Relaxed point defects in CdSe2 (Pa-3)

Each is one defect in a periodic cell, named by the atoms that it adds and removes. Nearby atoms may have rearranged, and its site needn't be the most stable one. Unless it was free, the lattice is the bulk crystal's, which may come from another functional.

One interstitial H atom (Cd16HSe32, charge +1), loosely relaxed in r2SCAN+rVV10:
49
Lattice="6.639 -6.639 -6.639 6.639 6.639 -6.639 6.639 -6.639 6.639" pbc="T T T"
Se 10.699 -2.562 -9.468
Se 12.582 0.677 -9.247
Se 9.256 -5.935 -7.263
Se 15.901 -5.934 -7.308
Se 7.388 -2.628 -7.263
Se 13.96 -2.626 -7.316
Se 9.273 0.677 -7.287
Se 7.336 4.01 -7.3
Cd 10.168 -3.373 -7.007
Cd 13.244 -0.01 -6.604
Se 5.952 2.643 -5.953
Se 10.644 -7.306 -5.924
Se 17.249 -7.308 -5.934
Se 6.006 -4.002 -5.909
Se 12.598 -4 -5.945
Se 10.606 -0.756 -5.949
H 8.98 -2.867 -4.902
Se 7.347 -7.277 -3.998
Se 13.945 -7.308 -3.984
Se 15.881 -3.979 -3.987
Se 7.272 -0.685 -3.991
Se 9.295 2.613 -4.005
Se 9.236 -3.919 -3.9
Cd 13.34 -9.942 -3.274
Cd 16.559 -6.559 -3.298
Cd 13.283 -3.296 -3.288
Cd 3.319 0.039 -3.307
Cd 9.913 0.019 -3.309
Cd 6.709 3.323 -3.328
Cd 9.984 -6.913 -3.233
Cd 6.465 -3.287 -3.237
Se 12.541 -5.937 -2.656
Se 10.694 -9.408 -2.572
Se 3.913 -2.581 -2.601
Se 10.674 -2.577 -2.588
Se 5.937 0.703 -2.618
Se 9.254 -5.948 -0.722
Se 7.312 -2.641 -0.669
Cd 13.255 -6.617 -0.021
Cd 3.352 -3.32 0.028
Cd 9.952 -3.309 0.015
Cd 6.644 -0.014 0.003
Cd 13.216 -0.015 -0.016
Cd 9.965 -9.956 0.061
Se 10.631 -7.309 0.651
Se 5.964 -4.006 0.719
Se 9.269 -4.012 2.608
Se 7.334 -7.312 2.651
Se 5.949 -5.945 3.999

One interstitial H atom (Cd16HSe32, charge -1), loosely relaxed in r2SCAN+rVV10:
49
Lattice="6.639 -6.639 -6.639 6.639 6.639 -6.639 6.639 -6.639 6.639" pbc="T T T"
Se 13.881 -0.782 -10.662
Cd 9.941 0.065 -9.915
Se 10.632 -2.622 -9.297
Se 12.595 0.672 -9.299
Se 15.887 -5.929 -7.3
Se 13.927 -2.627 -7.341
Se 9.281 0.696 -7.31
Se 7.429 4.003 -7.242
Cd 9.983 -3.368 -6.69
Cd 16.524 -3.291 -6.664
Cd 13.252 0.008 -6.672
Se 10.627 -0.717 -5.964
Se 6.001 2.622 -5.96
Se 17.271 -7.215 -5.878
Se 12.603 -3.999 -5.936
H 8.148 -5.1 -5.136
Se 9.02 -4.235 -4.269
Se 13.958 -7.284 -4.017
Se 15.84 -3.952 -3.994
Se 7.364 -0.67 -4.03
Se 9.303 2.566 -3.976
Cd 13.332 -9.884 -3.352
Cd 6.6 -3.285 -3.393
Cd 9.902 -6.649 -3.31
Cd 6.633 3.26 -3.32
Cd 13.216 -3.193 -3.226
Cd 10.066 -0.075 -3.237
Se 10.638 -9.257 -2.671
Se 12.553 -5.918 -2.68
Se 4.001 -2.632 -2.654
Se 5.957 0.66 -2.666
Se 10.772 -2.508 -2.537
Se 2.632 0.618 -0.817
Se 13.94 -9.26 -0.7
Se 9.267 -5.891 -0.691
Se 7.339 -2.637 -0.743
Cd 13.274 -6.635 -0.05
Cd 10.07 -3.188 -0.095
Cd 13.228 -0.035 -0.074
Cd 3.381 -3.315 0.047
Cd 6.627 -0.01 -0.025
Se 12.479 -10.627 0.573
Se 10.637 -7.309 0.62
Se 4 -0.661 0.639
Se 5.984 -3.987 0.658
Se 9.31 -3.958 2.539
Se 7.343 -7.263 2.592
Cd 9.981 -6.625 3.221
Se 6.048 -5.839 3.967
